Relaxed structures from a DFT study of interstitial Ni at the As core of the 30° Shockley partial in GaAs (F-43m)

They can include metastable forms and reference structures, such as a clean host or a free molecule. Learned potentials proposed many of the starting structures, and made any amorphous part.

The defect in the dipole's cell (As288Ga288Ni, charge -1, net moment 1 μB), relaxed in r2SCAN:
577
Lattice="21.4436 -19.6645 0.9696 20.3312 19.6645 -0.8532 0 0 16.0337" pbc="T T T"
As 12.499 9.412 -0.362
Ga 28.729 10.242 -0.291
As 17.193 6.129 -0.187
As 24.154 6.125 -0.154
Ga 19.514 6.94 -0.153
Ga 26.46 6.944 -0.208
As 19.492 9.394 -0.165
As 26.432 9.396 -0.212
Ga 14.833 10.219 -0.235
Ga 21.809 10.21 -0.159
As 14.858 12.679 -0.206
Ga 24.128 13.486 -0.153
Ga 17.249 3.674 -0.121
Ga 24.218 3.673 -0.101
As 21.815 12.665 -0.123
Ga 17.19 13.489 -0.132
As 24.163 15.939 -0.075
Ga 15.098 0.408 0.029
Ga 22.022 0.4 0.042
As 17.253 15.944 -0.045
Ga 19.585 16.776 -0.016
As 12.797 -0.444 0.118
Ga 26.86 -2.858 0.234
Ga 12.945 -2.9 0.268
Ga 10.706 -6.199 0.438
As 10.679 -3.767 0.438
As 31.643 -3.585 0.393
Ga 31.624 -6.067 0.493
As 8.394 -6.989 0.592
Ga 6.138 -2.89 0.725
Ga 34 -2.807 0.86
As 6.222 -0.425 0.887
Ga 3.968 0.43 0.946
As 41.212 -0.425 1.111
Ga 38.928 0.411 1.166
As 4.236 2.88 1.206
As 34.161 -0.366 1.279
Ga 6.602 3.675 1.28
As 6.646 6.138 1.374
Ga 34.49 3.746 1.504
As 34.53 6.187 1.533
Ga 8.99 6.928 1.553
Ga 11.331 10.256 1.616
As 11.417 2.811 1.693
As 32.19 2.995 1.672
As 13.689 6.132 1.721
Ga 29.911 7.003 1.668
As 29.892 9.443 1.689
Ga 13.729 3.673 1.801
Ga 27.68 3.682 1.847
As 27.624 6.138 1.787
Ga 16.016 6.945 1.803
As 16.003 9.403 1.783
As 22.963 9.388 1.841
Ga 18.329 10.214 1.836
Ga 25.273 10.205 1.803
As 25.266 12.654 1.836
As 18.426 2.855 1.905
As 25.382 2.857 1.907
Ga 20.74 3.668 1.916
As 20.679 6.121 1.859
Ga 22.992 6.936 1.85
As 18.345 12.671 1.874
Ga 20.667 13.49 1.892
As 9.483 -0.581 1.965
As 23.218 -0.421 2.043
As 30.042 -0.408 1.951
Ga 18.539 0.404 2.047
Ga 25.518 0.404 2.005
As 20.72 15.946 1.977
Ga 23.041 16.78 1.956
As 16.231 -0.415 2.078
Ga 11.658 0.392 2.143
As 18.731 -16.789 2.209
Ga 21.045 -15.96 2.178
As 21.043 -3.686 2.184
Ga 16.387 -2.867 2.203
Ga 23.355 -2.872 2.188
As 21.11 -13.504 2.252
Ga 16.501 -12.669 2.309
Ga 23.432 -12.685 2.265
As 16.505 -10.22 2.329
As 23.453 -10.228 2.289
Ga 18.813 -9.406 2.287
Ga 25.779 -9.418 2.333
As 18.791 -6.953 2.267
As 25.77 -6.96 2.304
Ga 14.146 -6.145 2.338
Ga 21.102 -6.139 2.253
As 14.094 -3.694 2.286
As 28.053 -3.679 2.281
Ga 30.373 -2.821 2.318
Ga 11.869 -9.41 2.447
Ga 28.095 -6.136 2.376
Ga 32.168 0.655 2.374
As 30.453 -10.258 2.483
As 11.843 -6.961 2.458
As 32.795 -6.932 2.534
Ga 9.538 -2.94 2.473
Ga 7.237 -6.195 2.62
As 7.251 -3.76 2.691
Ga 35.137 -6.148 2.756
As 35.191 -3.691 2.843
Ga 37.548 -2.891 2.938
Ga 7.473 0.416 2.882
As 2.861 -0.419 2.963
Ga 0.57 0.417 3.03
As 37.785 -0.438 3.151
Ga 35.504 0.364 3.245
As 7.778 2.842 3.3
As 35.618 2.853 3.457
Ga 10.157 3.588 3.615
As 10.162 6.076 3.598
Ga 33.378 6.999 3.55
As 12.496 9.408 3.648
Ga 31.085 3.85 3.686
As 31.051 6.265 3.675
Ga 12.491 6.932 3.698
Ga 28.739 10.226 3.718
As 14.925 2.849 3.842
As 28.842 2.863 3.838
As 17.19 6.125 3.823
Ga 26.465 6.949 3.798
As 19.491 9.393 3.843
As 26.434 9.399 3.796
Ga 14.828 10.221 3.775
Ga 21.809 10.21 3.85
As 14.849 12.684 3.805
As 21.915 2.852 3.929
Ga 17.247 3.67 3.891
Ga 24.218 3.67 3.905
As 24.16 6.124 3.852
Ga 19.512 6.938 3.856
As 21.818 12.666 3.886
Ga 17.183 13.489 3.881
Ga 24.133 13.487 3.859
As 24.175 15.945 3.938
As 19.75 -0.418 4.044
Ga 22.048 0.4 4.031
Ga 28.913 0.382 3.975
As 17.239 15.945 3.974
Ga 19.569 16.776 3.995
As 26.628 -0.422 4.051
Ga 15.062 0.402 4.087
As 22.192 -16.784 4.174
Ga 17.58 -15.966 4.23
Ga 24.524 -15.958 4.186
As 17.571 -3.688 4.201
As 24.533 -3.694 4.215
Ga 19.872 -2.869 4.175
Ga 26.849 -2.866 4.249
As 12.758 -0.439 4.207
As 17.643 -13.507 4.295
As 24.591 -13.501 4.27
Ga 19.954 -12.686 4.263
Ga 26.925 -12.69 4.336
As 19.97 -10.229 4.288
Ga 15.349 -9.409 4.342
Ga 22.286 -9.412 4.289
As 15.324 -6.961 4.325
As 22.269 -6.958 4.266
Ga 17.627 -6.14 4.269
Ga 24.589 -6.147 4.293
Ga 12.935 -2.887 4.299
As 13.045 -10.229 4.418
As 26.954 -10.226 4.353
As 29.299 -6.933 4.407
As 31.659 -3.583 4.398
Ga 29.288 -9.408 4.46
Ga 10.681 -6.15 4.486
Ga 31.63 -6.065 4.499
As 10.643 -3.69 4.515
As 8.389 -6.996 4.606
Ga 6.162 -2.904 4.736
Ga 34.039 -2.845 4.853
As 6.359 -0.439 4.892
Ga 32.252 0.651 4.857
Ga 4.06 0.416 4.968
As 41.163 -0.423 5.126
Ga 38.873 0.413 5.2
As 4.243 2.876 5.216
As 34.374 -0.431 5.274
Ga 6.592 3.687 5.288
As 6.645 6.146 5.382
Ga 34.511 3.751 5.478
As 34.537 6.19 5.53
As 32.228 2.975 5.635
Ga 8.988 6.931 5.563
Ga 11.329 10.257 5.624
As 11.38 2.778 5.714
As 13.676 6.11 5.732
Ga 29.905 7.005 5.708
As 29.893 9.44 5.713
Ga 13.717 3.643 5.811
Ga 27.67 3.683 5.825
As 27.619 6.138 5.796
Ga 16.007 6.933 5.811
As 15.998 9.393 5.789
As 22.963 9.387 5.849
Ga 18.325 10.207 5.844
Ga 25.273 10.199 5.813
As 30.24 -0.35 5.945
As 18.44 2.856 5.91
As 25.375 2.855 5.915
Ga 20.749 3.671 5.923
As 20.684 6.123 5.866
Ga 22.995 6.936 5.856
As 25.261 12.648 5.851
As 18.344 12.663 5.879
Ga 20.664 13.486 5.898
Ga 18.6 0.406 6.036
Ga 25.481 0.401 6.039
As 20.716 15.941 5.979
Ga 23.032 16.779 5.961
As 16.316 -0.424 6.053
As 23.192 -0.424 6.061
As 18.719 -16.787 6.22
Ga 21.038 -15.958 6.189
As 21.041 -3.688 6.193
Ga 16.415 -2.877 6.202
Ga 23.351 -2.874 6.197
As 21.106 -13.502 6.261
Ga 16.507 -12.668 6.312
Ga 23.428 -12.681 6.273
As 16.507 -10.22 6.336
As 23.453 -10.223 6.298
Ga 18.815 -9.406 6.295
Ga 25.78 -9.41 6.345
As 18.791 -6.954 6.275
As 25.777 -6.95 6.314
Ga 14.167 -6.167 6.337
Ga 21.101 -6.14 6.262
As 14.127 -3.717 6.275
As 28.075 -3.659 6.286
Ga 30.4 -2.783 6.316
Ga 11.621 0.369 6.263
Ga 11.883 -9.453 6.435
As 11.875 -7.018 6.428
Ga 28.105 -6.121 6.383
As 30.452 -10.256 6.492
As 32.79 -6.931 6.545
Ga 7.234 -6.212 6.636
Ga 9.53 -3.014 6.625
As 7.228 -3.774 6.725
Ga 35.131 -6.147 6.775
As 35.175 -3.688 6.877
As 2.849 -0.418 6.937
Ga 37.527 -2.877 6.957
Ga 0.568 0.42 7.005
Ga 7.348 0.424 6.991
As 37.704 -0.417 7.198
As 9.52 -0.625 7.274
Ga 35.41 0.445 7.331
As 7.757 2.849 7.309
As 35.599 2.903 7.477
Ga 10.15 3.595 7.636
As 10.156 6.079 7.607
Ga 33.379 6.978 7.558
Ga 31.085 3.726 7.673
As 31.072 6.176 7.674
Ga 12.488 6.931 7.707
As 12.495 9.406 7.655
Ga 28.728 10.226 7.73
As 14.95 2.849 7.846
As 28.812 2.883 7.837
As 17.197 6.131 7.83
Ga 26.46 6.938 7.809
As 26.431 9.388 7.807
Ga 14.829 10.214 7.782
As 14.855 12.675 7.81
Ga 28.995 0.44 7.91
As 21.918 2.851 7.94
Ga 17.261 3.679 7.893
Ga 24.22 3.671 7.915
As 24.155 6.123 7.862
Ga 19.517 6.941 7.863
As 19.491 9.395 7.852
Ga 21.808 10.208 7.859
As 21.809 12.662 7.896
Ga 17.187 13.487 7.884
Ga 24.121 13.48 7.87
As 24.143 15.932 7.949
As 26.695 -0.41 8.029
As 17.247 15.942 7.971
Ga 19.577 16.776 8
As 12.97 -0.465 8.144
As 19.746 -0.418 8.067
Ga 15.214 0.408 8.055
Ga 22.039 0.399 8.053
As 22.19 -16.784 8.179
Ga 17.58 -15.959 8.245
Ga 24.521 -15.956 8.194
As 17.575 -3.692 8.214
As 24.54 -3.686 8.222
Ga 19.874 -2.87 8.186
As 17.64 -13.501 8.307
As 24.588 -13.5 8.276
Ga 19.952 -12.683 8.274
Ga 26.924 -12.695 8.35
As 19.97 -10.226 8.297
Ga 22.287 -9.41 8.299
As 15.326 -6.971 8.337
As 22.272 -6.954 8.275
Ga 17.628 -6.145 8.28
Ga 24.593 -6.141 8.301
Ga 12.992 -2.927 8.292
Ga 26.859 -2.858 8.25
As 13.042 -10.245 8.43
As 26.953 -10.23 8.364
Ga 15.345 -9.42 8.352
As 29.295 -6.934 8.417
As 31.643 -3.583 8.409
Ga 29.285 -9.408 8.469
Ga 10.738 -6.312 8.473
Ga 31.623 -6.065 8.51
As 10.763 -3.905 8.488
As 8.397 -7.006 8.615
Ga 6.111 -2.902 8.754
Ga 34 -2.806 8.876
As 6.141 -0.432 8.918
Ga 3.903 0.437 8.998
As 41.203 -0.425 9.12
Ga 38.921 0.413 9.178
As 4.222 2.882 9.232
As 34.162 -0.364 9.294
Ga 6.591 3.671 9.313
As 6.641 6.135 9.398
Ga 34.49 3.746 9.522
As 34.529 6.186 9.552
Ga 8.984 6.929 9.575
Ga 11.328 10.256 9.632
As 11.431 2.801 9.7
As 32.19 2.995 9.69
As 13.691 6.128 9.735
Ga 29.91 6.994 9.686
As 29.896 9.43 9.708
As 9.581 -0.635 9.815
Ga 13.745 3.669 9.811
As 27.623 6.133 9.805
Ga 16.018 6.945 9.819
As 16.002 9.402 9.799
Ga 25.277 10.206 9.82
As 18.441 2.858 9.92
As 25.382 2.855 9.925
Ga 20.75 3.673 9.931
Ga 27.679 3.678 9.865
As 20.685 6.126 9.875
Ga 22.996 6.939 9.867
As 22.966 9.391 9.858
Ga 18.328 10.213 9.854
As 18.341 12.669 9.891
As 25.272 12.656 9.854
Ga 20.661 13.487 9.911
As 30.04 -0.408 9.969
Ga 25.517 0.402 10.025
As 20.706 15.942 9.995
Ga 23.021 16.776 9.979
As 16.32 -0.421 10.092
As 23.218 -0.42 10.064
Ga 11.775 0.381 10.083
Ga 18.602 0.409 10.066
As 18.727 -16.788 10.227
Ga 21.04 -15.957 10.197
As 21.045 -3.686 10.204
Ga 16.424 -2.875 10.217
Ga 23.356 -2.871 10.206
As 21.107 -13.502 10.27
Ga 16.501 -12.671 10.327
Ga 23.428 -12.684 10.284
As 16.505 -10.222 10.349
As 23.451 -10.227 10.307
Ga 18.813 -9.407 10.305
As 18.792 -6.954 10.287
As 25.768 -6.959 10.324
Ga 21.103 -6.139 10.272
As 14.139 -3.718 10.3
As 28.051 -3.678 10.299
Ga 30.372 -2.82 10.335
Ga 25.777 -9.417 10.356
Ga 14.17 -6.17 10.351
Ga 28.093 -6.135 10.394
Ga 9.585 -3.034 10.439
Ga 32.168 0.654 10.391
As 30.45 -10.258 10.5
Ga 11.891 -9.473 10.462
As 11.889 -7.045 10.472
As 32.793 -6.932 10.55
Ga 7.245 -6.19 10.639
As 7.261 -3.748 10.707
Ga 35.135 -6.149 10.772
Ga 7.469 0.375 10.849
As 35.189 -3.691 10.859
Ga 37.545 -2.89 10.955
As 2.807 -0.424 10.995
Ga 0.532 0.42 11.052
As 37.784 -0.437 11.167
Ga 35.504 0.365 11.263
As 7.807 2.806 11.302
As 35.616 2.854 11.477
Ga 10.182 3.586 11.632
As 10.166 6.073 11.607
Ga 33.382 6.991 11.578
Ga 31.084 3.848 11.705
As 31.052 6.262 11.695
Ga 12.494 6.935 11.711
As 12.496 9.41 11.663
Ga 28.739 10.225 11.732
As 17.197 6.131 11.839
Ga 26.466 6.948 11.815
As 26.435 9.398 11.813
Ga 14.829 10.222 11.791
As 14.848 12.685 11.821
As 14.943 2.857 11.854
As 21.916 2.853 11.948
As 28.841 2.862 11.857
Ga 17.259 3.677 11.903
Ga 24.218 3.671 11.923
As 24.16 6.124 11.869
Ga 19.517 6.942 11.872
As 19.494 9.396 11.859
Ga 21.811 10.212 11.866
As 21.819 12.667 11.902
Ga 17.181 13.489 11.899
Ga 24.133 13.49 11.874
As 24.175 15.944 11.947
Ga 28.912 0.381 11.994
As 17.235 15.945 11.992
Ga 19.564 16.776 12.016
As 12.848 -0.443 12.143
As 19.758 -0.416 12.083
As 26.627 -0.422 12.072
Ga 15.127 0.409 12.059
Ga 22.054 0.402 12.06
As 22.183 -16.783 12.194
Ga 17.577 -15.964 12.249
Ga 24.517 -15.955 12.212
As 17.578 -3.689 12.23
As 24.531 -3.692 12.235
Ga 19.877 -2.868 12.198
As 17.641 -13.506 12.315
As 24.587 -13.499 12.29
Ga 19.951 -12.684 12.283
As 19.967 -10.227 12.308
Ga 22.284 -9.411 12.308
As 22.267 -6.957 12.286
Ga 17.631 -6.141 12.292
Ga 24.587 -6.145 12.312
Ga 12.956 -2.904 12.286
Ga 26.848 -2.866 12.268
Ga 26.925 -12.699 12.365
As 26.954 -10.232 12.374
Ga 15.35 -9.411 12.365
As 15.329 -6.964 12.353
As 29.299 -6.935 12.424
As 31.658 -3.583 12.415
As 13.051 -10.24 12.455
Ga 29.287 -9.41 12.478
Ga 10.715 -6.213 12.462
Ga 31.629 -6.066 12.516
As 10.694 -3.778 12.473
As 8.4 -6.998 12.617
Ga 6.153 -2.876 12.751
Ga 34.039 -2.845 12.87
As 6.324 -0.417 12.912
Ga 32.253 0.65 12.875
Ga 4.029 0.416 12.978
As 41.149 -0.424 13.153
Ga 38.863 0.413 13.222
As 4.245 2.872 13.231
As 34.375 -0.432 13.292
Ga 6.616 3.637 13.31
As 6.655 6.113 13.398
As 9.422 -0.595 13.5
Ga 34.511 3.752 13.501
As 34.537 6.192 13.56
Ga 8.992 6.922 13.579
Ga 11.329 10.255 13.64
As 11.424 2.825 13.715
As 32.228 2.975 13.653
As 13.691 6.135 13.744
Ga 29.905 7.01 13.725
As 29.893 9.445 13.73
Ga 13.739 3.676 13.821
Ga 27.67 3.685 13.843
As 27.619 6.141 13.814
Ga 16.018 6.947 13.826
As 16.005 9.404 13.805
Ga 25.276 10.208 13.828
As 18.435 2.858 13.93
As 25.375 2.856 13.934
Ga 20.747 3.671 13.941
As 20.684 6.124 13.883
Ga 22.996 6.938 13.873
As 22.966 9.391 13.866
Ga 18.331 10.213 13.861
As 18.347 12.668 13.896
As 25.273 12.658 13.862
Ga 20.668 13.488 13.915
As 30.241 -0.351 13.963
As 20.72 15.943 13.995
Ga 23.039 16.778 13.975
As 16.28 -0.418 14.085
As 23.191 -0.423 14.09
Ga 11.625 0.399 14.097
Ga 18.576 0.408 14.066
Ga 25.481 0.403 14.062
As 18.716 -16.788 14.239
Ga 21.034 -15.958 14.209
As 21.039 -3.687 14.218
Ga 16.403 -2.871 14.222
Ga 23.35 -2.873 14.219
As 21.104 -13.501 14.279
Ga 16.506 -12.666 14.334
Ga 23.426 -12.68 14.293
As 23.453 -10.223 14.315
Ga 18.813 -9.404 14.317
As 18.788 -6.952 14.301
As 25.778 -6.95 14.331
Ga 21.099 -6.139 14.284
As 14.114 -3.702 14.298
As 28.075 -3.66 14.304
Ga 30.401 -2.784 14.334
As 16.505 -10.217 14.362
Ga 25.781 -9.41 14.363
Ga 14.158 -6.153 14.357
Ga 28.106 -6.122 14.4
As 30.453 -10.263 14.507
Ga 11.88 -9.437 14.465
As 11.866 -7 14.46
Ga 9.535 -2.885 14.486
As 32.79 -6.932 14.561
Ga 7.245 -6.183 14.643
As 7.257 -3.746 14.72
Ga 35.131 -6.147 14.793
As 35.175 -3.688 14.895
Ga 37.527 -2.878 14.976
As 2.845 -0.42 14.955
Ga 0.568 0.42 15.027
Ga 7.608 0.357 15.041
As 37.703 -0.419 15.222
As 7.799 2.822 15.337
Ga 35.41 0.443 15.351
As 35.6 2.9 15.497
Ga 10.165 3.595 15.647
As 10.169 6.081 15.621
Ga 33.374 6.994 15.583
Ni 9.877 -0.579 15.692
Ga 31.086 3.73 15.69
As 31.071 6.182 15.692
Ga 12.494 6.939 15.722
Ga 28.998 0.441 15.927
As 14.93 2.857 15.864
As 28.813 2.886 15.854
As 26.698 -0.41 16.047
As 21.913 2.852 15.959
As 19.722 -0.417 16.095
As 22.194 -16.784 16.194
Ga 24.528 -15.956 16.208
As 17.557 -3.684 16.239
As 24.542 -3.686 16.24
Ga 19.861 -2.868 16.207
Ga 17.58 -15.96 16.264
As 17.641 -13.502 16.325
As 24.592 -13.5 16.291
Ga 19.953 -12.683 16.293
As 19.972 -10.227 16.316
Ga 22.288 -9.41 16.316
As 22.274 -6.955 16.293
Ga 17.618 -6.137 16.301
Ga 24.594 -6.141 16.317
Ga 26.931 -12.703 16.357
As 26.956 -10.235 16.376
Ga 15.339 -9.407 16.373
As 15.312 -6.956 16.362
As 29.296 -6.937 16.433
As 13.032 -10.223 16.462
Ga 29.287 -9.412 16.483
